Relaxed structures: amorphous Ba2Y2O5 on 4H-SiC

The learned potential PET-MAD made the insulator by melting and quenching. DFT then relaxed each cell, the stacks only partly.

A periodic stack with two interfaces, and hydrogen caps where the channel is cut (Ba20C120H24O62Si120Y20), relaxed in r2SCAN:
366
Lattice="9.2284 5.328 0 -9.2284 5.328 0 0 0 51.4769" pbc="T T T"
Si 6.086 5.305 0.004
Si -6.19 5.346 0.354
Si 4.614 7.956 0.394
C 0.001 1.765 0.552
C 3.071 1.795 0.6
C -1.538 4.426 0.575
C 1.515 4.444 0.578
C 7.663 4.437 0.58
C -7.725 4.461 0.629
C -3.075 7.068 0.621
C 3.065 7.082 0.632
C 0.012 7.163 0.612
C -3.067 1.773 0.655
C -4.636 4.431 0.651
C 4.578 4.418 0.654
Si -3.065 1.77 2.55
Si 0 1.78 2.453
Si 3.068 1.789 2.528
Si -1.526 4.439 2.469
Si 1.53 4.434 2.463
Si 4.608 4.429 2.506
Si 7.685 4.436 2.471
Si -3.063 7.102 2.495
Si -0.001 7.117 2.486
Si 3.067 7.087 2.548
Si 1.516 9.774 2.539
Si -4.61 4.443 2.593
C -1.538 0.888 3.142
C 1.538 0.888 3.142
C -6.152 3.552 3.142
C -3.076 3.552 3.142
C 0 3.552 3.142
C 3.076 3.552 3.142
C 6.152 3.552 3.142
C -4.614 6.216 3.142
C -1.538 6.216 3.142
C 1.538 6.216 3.142
C 4.614 6.216 3.142
C 0 8.88 3.142
Si -1.538 0.888 5.036
Si 1.538 0.888 5.036
Si -6.152 3.552 5.036
Si -3.076 3.552 5.036
Si 0 3.552 5.036
Si 3.076 3.552 5.036
Si 6.152 3.552 5.036
Si -4.614 6.216 5.036
Si -1.538 6.216 5.036
Si 1.538 6.216 5.036
Si 4.614 6.216 5.036
Si 0 8.88 5.036
C -3.076 1.776 5.666
C 0 1.776 5.666
C 3.076 1.776 5.666
C -7.69 4.44 5.666
C -4.614 4.44 5.666
C -1.538 4.44 5.666
C 1.538 4.44 5.666
C 4.614 4.44 5.666
C 7.69 4.44 5.666
C -3.076 7.104 5.666
C 0 7.104 5.666
C 3.076 7.104 5.666
Si -3.076 1.776 7.554
Si 0 1.776 7.554
Si 3.076 1.776 7.554
Si -7.69 4.44 7.554
Si -4.614 4.44 7.554
Si -1.538 4.44 7.554
Si 1.538 4.44 7.554
Si 4.614 4.44 7.554
Si 7.69 4.44 7.554
Si -3.076 7.104 7.554
Si 0 7.104 7.554
Si 3.076 7.104 7.554
C 0 0 8.178
C -4.614 2.664 8.178
C -1.538 2.664 8.178
C 1.538 2.664 8.178
C 4.614 2.664 8.178
C -6.152 5.328 8.178
C -3.076 5.328 8.178
C 0 5.328 8.178
C 3.076 5.328 8.178
C 6.152 5.328 8.178
C -1.538 7.992 8.178
C 1.538 7.992 8.178
Si 0 0 10.071
Si -4.614 2.664 10.071
Si -1.538 2.664 10.071
Si 1.538 2.664 10.071
Si 4.614 2.664 10.071
Si -6.152 5.328 10.071
Si -3.076 5.328 10.071
Si 0 5.328 10.071
Si 3.076 5.328 10.071
Si 6.152 5.328 10.071
Si -1.538 7.992 10.071
Si 1.538 7.992 10.071
C -3.076 1.776 10.702
C 0 1.776 10.702
C 3.076 1.776 10.702
C -7.69 4.44 10.702
C -4.614 4.44 10.702
C -1.538 4.44 10.702
C 1.538 4.44 10.702
C 4.614 4.44 10.702
C 7.69 4.44 10.702
C -3.076 7.104 10.702
C 0 7.104 10.702
C 3.076 7.104 10.702
H -3.076 1.776 11.772
H 0 1.776 11.772
H 3.076 1.776 11.772
H -7.69 4.44 11.772
H -4.614 4.44 11.772
H -1.538 4.44 11.772
H 1.538 4.44 11.772
H 4.614 4.44 11.772
H 7.69 4.44 11.772
H -3.076 7.104 11.772
H 0 7.104 11.772
H 3.076 7.104 11.772
H -3.076 1.776 15.632
H 0 1.776 15.632
H 3.076 1.776 15.632
H -7.69 4.44 15.632
H -4.614 4.44 15.632
H -1.538 4.44 15.632
H 1.538 4.44 15.632
H 4.614 4.44 15.632
H 7.69 4.44 15.632
H -3.076 7.104 15.632
H 0 7.104 15.632
H 3.076 7.104 15.632
C -3.076 1.776 16.702
C 0 1.776 16.702
C 3.076 1.776 16.702
C -7.69 4.44 16.702
C -4.614 4.44 16.702
C -1.538 4.44 16.702
C 1.538 4.44 16.702
C 4.614 4.44 16.702
C 7.69 4.44 16.702
C -3.076 7.104 16.702
C 0 7.104 16.702
C 3.076 7.104 16.702
Si 0 0 17.333
Si -4.614 2.664 17.333
Si -1.538 2.664 17.333
Si 1.538 2.664 17.333
Si 4.614 2.664 17.333
Si -6.152 5.328 17.333
Si -3.076 5.328 17.333
Si 0 5.328 17.333
Si 3.076 5.328 17.333
Si 6.152 5.328 17.333
Si -1.538 7.992 17.333
Si 1.538 7.992 17.333
C 0 0 19.227
C -4.614 2.664 19.227
C -1.538 2.664 19.227
C 1.538 2.664 19.227
C 4.614 2.664 19.227
C -6.152 5.328 19.227
C -3.076 5.328 19.227
C 0 5.328 19.227
C 3.076 5.328 19.227
C 6.152 5.328 19.227
C -1.538 7.992 19.227
C 1.538 7.992 19.227
Si -3.076 1.776 19.85
Si 0 1.776 19.85
Si 3.076 1.776 19.85
Si -7.69 4.44 19.85
Si -4.614 4.44 19.85
Si -1.538 4.44 19.85
Si 1.538 4.44 19.85
Si 4.614 4.44 19.85
Si 7.69 4.44 19.85
Si -3.076 7.104 19.85
Si 0 7.104 19.85
Si 3.076 7.104 19.85
C -3.076 1.776 21.738
C 0 1.776 21.738
C 3.076 1.776 21.738
C -7.69 4.44 21.738
C -4.614 4.44 21.738
C -1.538 4.44 21.738
C 1.538 4.44 21.738
C 4.614 4.44 21.738
C 7.69 4.44 21.738
C -3.076 7.104 21.738
C 0 7.104 21.738
C 3.076 7.104 21.738
Si -1.538 0.888 22.369
Si 1.538 0.888 22.369
Si -6.152 3.552 22.369
Si -3.076 3.552 22.369
Si 0 3.552 22.369
Si 3.076 3.552 22.369
Si 6.152 3.552 22.369
Si -4.614 6.216 22.369
Si -1.538 6.216 22.369
Si 1.538 6.216 22.369
Si 4.614 6.216 22.369
Si 0 8.88 22.369
C -1.538 0.888 24.262
C 1.538 0.888 24.262
C -6.152 3.552 24.262
C -3.076 3.552 24.262
C 0 3.552 24.262
C 3.076 3.552 24.262
C 6.152 3.552 24.262
C -4.614 6.216 24.262
C -1.538 6.216 24.262
C 1.538 6.216 24.262
C 4.614 6.216 24.262
C 0 8.88 24.262
Si 7.697 4.455 24.841
Si -3.094 7.098 24.831
Si 0.015 7.096 24.829
Si -3.076 1.777 24.914
Si 0.008 1.783 24.934
Si 3.076 1.784 24.943
Si -7.681 4.444 24.912
Si -4.618 4.436 24.897
Si -1.542 4.426 24.904
Si 1.534 4.44 24.926
Si 4.607 4.444 24.909
Si 3.076 7.105 24.9
C -3.095 7.106 26.727
C 0.006 7.1 26.74
C -3.064 1.771 26.806
C 0.011 1.798 26.841
C -7.683 4.442 26.799
C -4.625 4.444 26.768
C -1.563 4.434 26.789
C 1.522 4.475 26.832
C 4.62 4.452 26.781
C 3.061 7.106 26.771
C -1.51 9.779 26.76
C 3.096 1.8 26.86
Si -1.547 7.985 26.879
Si -3.107 5.333 27.386
Si -0.062 5.338 27.412
Si 3.102 5.341 27.448
Si 6.156 5.317 27.425
Si 1.533 7.992 27.426
Si 4.607 7.985 27.379
Si -1.547 2.667 27.498
Si 1.561 2.709 27.516
Si 4.649 2.713 27.501
Si -6.146 5.333 27.46
Si -9.184 5.351 27.459
O 6.358 5.173 29.008
O -3.156 5.477 28.987
O -0.244 5.523 29.044
O 4.54 7.947 28.997
O -1.539 2.741 29.147
O 1.563 2.825 29.146
O -6.158 5.233 29.089
O 3.152 5.346 29.071
O 1.404 7.889 29.058
O -4.31 8.061 29.083
O 0.003 10.651 29.079
Ba -1.412 8.618 29.97
Y 3.075 8.734 30.288
Y -1.912 4.626 30.444
Y 1.479 5.35 30.373
Y 0.183 1.739 30.492
Ba 5.332 6.34 30.816
Ba -4.921 6.59 30.899
O 0.019 3.922 31.442
O -4.211 3.826 31.562
O 2.536 6.878 31.621
O -2.043 6.593 31.654
O -1.48 0.912 31.921
O -7.73 5.944 32.039
Y -0.116 0.286 33.419
Ba -2.304 3.334 33.554
Y -1.512 7.196 33.693
Ba 2.805 8.48 33.688
O -0.056 8.84 34.022
O -1 5.407 34.757
O -3.246 7.634 34.812
O -0.776 1.745 34.911
Ba 1.487 4.676 34.906
O -4.302 3.375 35.194
O 2.436 6.932 35.642
O 2.965 3.266 36.44
Y 5.117 3.478 36.374
Ba -2.745 5.27 36.624
Y -1.628 1.229 36.809
O 5.633 5.553 36.754
Y 4.252 7.468 36.842
Ba 0.614 8.296 37.038
Ba -6.668 6.255 37.497
O 0.032 0.225 37.709
O -2.824 2.725 37.805
O -3.03 7.878 37.988
O -6.156 3.634 38.064
O -0.999 5.474 38.497
O 3.028 6.061 38.978
Ba 1.242 4.131 39.166
Y -1.581 7.233 39.496
Ba 5.184 5.374 39.619
O 2.444 1.879 39.695
O 0.438 8.167 39.684
Y 2.688 8.014 40.005
Ba -2.608 3.84 40.131
Ba -8.661 5.605 40.456
O -0.491 2.814 40.9
O 4.738 7.405 40.872
O -2.736 6.403 41.042
O -6.341 4.136 41.759
Ba -5.353 6.596 41.921
O 1.055 0.947 42.893
Y -0.461 2.444 42.996
Y -4.703 2.823 42.956
Ba -1.709 6.748 43.408
O -2.556 2.036 43.645
O -0.499 8.915 43.736
Y 1.552 9.549 43.81
O 2.787 7.552 43.94
O -3.929 4.6 43.984
O -3.993 7.727 44.027
O -0.529 4.262 44.239
Ba 6.689 4.767 45.06
Y -2.344 3.673 45.299
Ba 1.657 5.635 45.269
O -6.649 5.335 45.408
Y -4.65 6.214 45.423
O -2.739 5.529 46.587
O -1.855 2.173 46.763
O 1.903 3.702 46.935
O 1.33 7.227 47.147
O 4.995 5.284 47.249
O -1.046 9.701 47.172
Ba 1.512 1.164 47.359
O -5.037 7.135 47.382
Ba -0.362 4.054 48.133
Ba 3.626 7.344 48.164
Y 3.608 3.837 48.257
Y 7.137 5.927 48.29
Y -3.228 6.712 48.48
Y 0.091 8.37 48.462
O 1.645 2.675 49.723
O -0.041 10.5 49.717
O -1.625 2.459 49.777
O 3.079 5.396 49.805
O -0.068 5.663 49.84
O -1.672 7.905 49.767
O -3.316 5.124 49.855
O 5.893 5.417 49.916
O -4.545 7.945 49.863
O 1.819 8.239 49.871
Si 1.517 2.681 51.324
Si 9.18 5.33 51.336
Si -1.535 2.64 51.369
Si -3.072 5.293 51.441
Si 3.06 5.293 51.405
Si -0.005 5.4 51.407
Si -1.569 7.98 51.408
Si -4.583 7.99 51.465
Si 1.57 8.027 51.45

A periodic stack with two interfaces, and hydrogen caps where the channel is cut (Ba20C120H24O62Si120Y20), relaxed in r2SCAN:
366
Lattice="9.2284 5.328 0 -9.2284 5.328 0 0 0 50.8684" pbc="T T T"
Si -1.564 7.963 0.022
Si -0.009 10.633 0.447
C -1.516 4.394 0.613
C 1.555 4.44 0.609
C 4.627 4.423 0.606
C 7.664 4.43 0.646
C -4.622 4.463 0.575
C -6.158 7.097 0.633
C -3.084 7.07 0.604
C -0.009 7.091 0.605
C 3.068 7.112 0.567
C 6.128 7.113 0.616
C 1.533 9.729 0.629
C 0.013 1.766 0.655
Si -1.54 4.431 2.494
Si 1.546 4.441 2.499
Si 4.613 4.437 2.493
Si -4.61 4.45 2.474
Si -6.144 7.105 2.504
Si -3.08 7.088 2.491
Si 0.001 7.094 2.5
Si 3.073 7.103 2.478
Si 6.139 7.11 2.499
Si 0.004 1.785 2.563
Si 7.676 4.434 2.564
Si 1.547 9.753 2.554
C -1.538 0.888 3.142
C 1.538 0.888 3.142
C -6.152 3.552 3.142
C -3.076 3.552 3.142
C 0 3.552 3.142
C 3.076 3.552 3.142
C 6.152 3.552 3.142
C -4.614 6.216 3.142
C -1.538 6.216 3.142
C 1.538 6.216 3.142
C 4.614 6.216 3.142
C 0 8.88 3.142
Si -1.538 0.888 5.036
Si 1.538 0.888 5.036
Si -6.152 3.552 5.036
Si -3.076 3.552 5.036
Si 0 3.552 5.036
Si 3.076 3.552 5.036
Si 6.152 3.552 5.036
Si -4.614 6.216 5.036
Si -1.538 6.216 5.036
Si 1.538 6.216 5.036
Si 4.614 6.216 5.036
Si 0 8.88 5.036
C -3.076 1.776 5.666
C 0 1.776 5.666
C 3.076 1.776 5.666
C -7.69 4.44 5.666
C -4.614 4.44 5.666
C -1.538 4.44 5.666
C 1.538 4.44 5.666
C 4.614 4.44 5.666
C 7.69 4.44 5.666
C -3.076 7.104 5.666
C 0 7.104 5.666
C 3.076 7.104 5.666
Si -3.076 1.776 7.554
Si 0 1.776 7.554
Si 3.076 1.776 7.554
Si -7.69 4.44 7.554
Si -4.614 4.44 7.554
Si -1.538 4.44 7.554
Si 1.538 4.44 7.554
Si 4.614 4.44 7.554
Si 7.69 4.44 7.554
Si -3.076 7.104 7.554
Si 0 7.104 7.554
Si 3.076 7.104 7.554
C 0 0 8.178
C -4.614 2.664 8.178
C -1.538 2.664 8.178
C 1.538 2.664 8.178
C 4.614 2.664 8.178
C -6.152 5.328 8.178
C -3.076 5.328 8.178
C 0 5.328 8.178
C 3.076 5.328 8.178
C 6.152 5.328 8.178
C -1.538 7.992 8.178
C 1.538 7.992 8.178
Si 0 0 10.071
Si -4.614 2.664 10.071
Si -1.538 2.664 10.071
Si 1.538 2.664 10.071
Si 4.614 2.664 10.071
Si -6.152 5.328 10.071
Si -3.076 5.328 10.071
Si 0 5.328 10.071
Si 3.076 5.328 10.071
Si 6.152 5.328 10.071
Si -1.538 7.992 10.071
Si 1.538 7.992 10.071
C -3.076 1.776 10.702
C 0 1.776 10.702
C 3.076 1.776 10.702
C -7.69 4.44 10.702
C -4.614 4.44 10.702
C -1.538 4.44 10.702
C 1.538 4.44 10.702
C 4.614 4.44 10.702
C 7.69 4.44 10.702
C -3.076 7.104 10.702
C 0 7.104 10.702
C 3.076 7.104 10.702
H -3.076 1.776 11.772
H 0 1.776 11.772
H 3.076 1.776 11.772
H -7.69 4.44 11.772
H -4.614 4.44 11.772
H -1.538 4.44 11.772
H 1.538 4.44 11.772
H 4.614 4.44 11.772
H 7.69 4.44 11.772
H -3.076 7.104 11.772
H 0 7.104 11.772
H 3.076 7.104 11.772
H -3.076 1.776 15.632
H 0 1.776 15.632
H 3.076 1.776 15.632
H -7.69 4.44 15.632
H -4.614 4.44 15.632
H -1.538 4.44 15.632
H 1.538 4.44 15.632
H 4.614 4.44 15.632
H 7.69 4.44 15.632
H -3.076 7.104 15.632
H 0 7.104 15.632
H 3.076 7.104 15.632
C -3.076 1.776 16.702
C 0 1.776 16.702
C 3.076 1.776 16.702
C -7.69 4.44 16.702
C -4.614 4.44 16.702
C -1.538 4.44 16.702
C 1.538 4.44 16.702
C 4.614 4.44 16.702
C 7.69 4.44 16.702
C -3.076 7.104 16.702
C 0 7.104 16.702
C 3.076 7.104 16.702
Si 0 0 17.333
Si -4.614 2.664 17.333
Si -1.538 2.664 17.333
Si 1.538 2.664 17.333
Si 4.614 2.664 17.333
Si -6.152 5.328 17.333
Si -3.076 5.328 17.333
Si 0 5.328 17.333
Si 3.076 5.328 17.333
Si 6.152 5.328 17.333
Si -1.538 7.992 17.333
Si 1.538 7.992 17.333
C 0 0 19.227
C -4.614 2.664 19.227
C -1.538 2.664 19.227
C 1.538 2.664 19.227
C 4.614 2.664 19.227
C -6.152 5.328 19.227
C -3.076 5.328 19.227
C 0 5.328 19.227
C 3.076 5.328 19.227
C 6.152 5.328 19.227
C -1.538 7.992 19.227
C 1.538 7.992 19.227
Si -3.076 1.776 19.85
Si 0 1.776 19.85
Si 3.076 1.776 19.85
Si -7.69 4.44 19.85
Si -4.614 4.44 19.85
Si -1.538 4.44 19.85
Si 1.538 4.44 19.85
Si 4.614 4.44 19.85
Si 7.69 4.44 19.85
Si -3.076 7.104 19.85
Si 0 7.104 19.85
Si 3.076 7.104 19.85
C -3.076 1.776 21.738
C 0 1.776 21.738
C 3.076 1.776 21.738
C -7.69 4.44 21.738
C -4.614 4.44 21.738
C -1.538 4.44 21.738
C 1.538 4.44 21.738
C 4.614 4.44 21.738
C 7.69 4.44 21.738
C -3.076 7.104 21.738
C 0 7.104 21.738
C 3.076 7.104 21.738
Si -1.538 0.888 22.369
Si 1.538 0.888 22.369
Si -6.152 3.552 22.369
Si -3.076 3.552 22.369
Si 0 3.552 22.369
Si 3.076 3.552 22.369
Si 6.152 3.552 22.369
Si -4.614 6.216 22.369
Si -1.538 6.216 22.369
Si 1.538 6.216 22.369
Si 4.614 6.216 22.369
Si 0 8.88 22.369
C -1.538 0.888 24.262
C 1.538 0.888 24.262
C -6.152 3.552 24.262
C -3.076 3.552 24.262
C 0 3.552 24.262
C 3.076 3.552 24.262
C 6.152 3.552 24.262
C -4.614 6.216 24.262
C -1.538 6.216 24.262
C 1.538 6.216 24.262
C 4.614 6.216 24.262
C 0 8.88 24.262
Si -0.003 1.788 24.839
Si -7.673 4.434 24.846
Si -1.55 9.753 24.84
Si 3.083 1.782 24.923
Si -1.537 4.436 24.912
Si 1.55 4.444 24.913
Si 4.614 4.442 24.918
Si -4.61 4.456 24.924
Si 0.001 7.099 24.908
Si 3.074 7.098 24.899
Si 6.139 7.107 24.899
Si -3.079 7.097 24.953
C -0.015 1.774 26.749
C -1.533 9.74 26.749
C 3.062 1.8 26.814
C -7.659 4.442 26.767
C -1.505 4.415 26.791
C -4.614 4.485 26.823
C 1.562 4.45 26.807
C 4.638 4.451 26.804
C 0.012 7.115 26.784
C 3.077 7.116 26.774
C 6.124 7.106 26.783
C -3.081 7.104 26.876
Si 0.009 10.637 26.915
Si -1.58 2.634 27.426
Si -4.641 2.716 27.389
Si 1.52 2.677 27.426
Si 0.023 5.347 27.421
Si 3.106 5.349 27.444
Si 6.192 5.317 27.414
Si 1.553 7.988 27.428
Si 4.585 2.698 27.526
Si -3.019 5.296 27.502
Si -6.155 5.384 27.493
Si -1.518 7.969 27.49
O -1.573 2.435 29.043
O 1.229 2.635 29.026
O -4.715 2.768 29.037
O 6.398 5.303 29.033
O 0.069 5.424 29.043
O 1.618 8.129 29.042
O 4.416 2.791 29.128
O -2.83 5.128 29.101
O -6.335 5.388 29.113
O 3.213 5.441 29.091
O -1.426 8.059 29.097
Ba 0.023 0.498 30.068
Y 4.893 6.349 30.081
Y -0.907 3.978 30.407
Y 0.125 7.315 30.495
Y -6.132 3.845 30.652
Ba 2.425 3.632 30.797
Ba -3.534 6.722 30.795
O 1.187 8.945 31.649
O 0.627 5.5 31.695
O 0.094 2.331 31.793
O 4.274 7.377 31.9
O -2.206 4.501 32.012
O -1.447 7.535 32.12
O -5.166 5.069 32.262
Y -3.775 3.503 33.139
Y -0.925 5.783 33.316
Ba -0.553 9.492 33.637
Ba 2.279 6.706 33.826
Y -0.079 2.495 34.085
O -2.242 2.466 34.372
O 0.771 4.475 34.444
Ba -5.608 6 34.634
O -2.653 5.585 34.821
O -0.164 7.311 34.812
O 0.964 0.751 34.885
O -4.813 3.655 35.149
O -1.919 9.479 36.033
Y -1.996 7.293 36.105
Y -2.571 3.784 36.161
O 2.664 6.117 36.241
O -0.506 2.995 36.472
Y 0.855 4.812 36.66
Ba 4.999 4.914 36.889
O -4.283 7.447 36.87
Ba -0.272 0.614 37.203
Ba 3.036 8.476 37.256
O -1.117 5.739 37.42
O -3.625 3.546 38.148
O 2.21 3.855 38.241
Y 3.377 2.098 38.378
O -7.011 5.596 38.566
O 6.118 5.725 39.062
Ba -2.663 5.612 39.335
O 3.096 7.506 39.759
Y 5.216 7.568 40.02
O 4.692 2.721 40.069
Ba 2.63 5.116 40.645
Y 6.151 4.294 40.712
Ba 1.623 9.483 40.696
O -0.982 8.826 40.808
O -3.533 4.058 41.262
O 5.024 5.954 41.654
Ba -4.714 6.388 42.138
O -6.931 5.492 42.799
Y -0.946 8.084 42.778
O -3.014 8.789 43.013
O 2.447 4.256 43.204
O -1.533 6.059 43.164
O 1.105 8.013 43.543
Ba -2.669 3.803 43.553
Ba 4.543 5.241 44.105
O -4.495 5.123 44.42
Ba 1.842 2.059 44.514
Y -6.54 4.006 44.532
Ba 0.741 5.634 44.605
Ba -3.052 7.173 45.19
O 3.786 7.915 45.915
O -7.227 5.332 46.046
O 4.231 3.616 46.422
O -1.466 5.646 46.508
O 0.531 3.072 46.6
O -1.511 8.645 46.643
O 1.58 5.945 46.944
Ba -4.774 5.091 47.523
Y 2.377 3.891 47.7
Y -0.306 7.147 47.751
Y -1.082 4.011 47.906
Y 3.153 7.164 47.857
Ba 0.487 0.512 47.987
Y 5.989 3.719 47.984
O 1.428 7.999 49.126
O -1.415 2.395 49.247
O 1.486 2.651 49.249
O -4.654 2.79 49.172
O -2.853 5.17 49.168
O -6.456 5.343 49.235
O 0.011 5.33 49.212
O 3.176 5.325 49.193
O 6.242 5.356 49.229
O -4.664 7.931 49.191
O -1.61 8.063 49.271
Si -1.55 2.602 50.845
Si -4.615 2.701 50.795
Si -6.187 5.346 50.822
Si -3.031 5.285 50.779
Si 3.107 5.319 50.839
Si 6.137 5.361 50.841
Si -4.627 7.956 50.822
Si 1.508 7.966 50.786
Si 1.563 2.662 50.863
Si 0.005 5.304 50.859
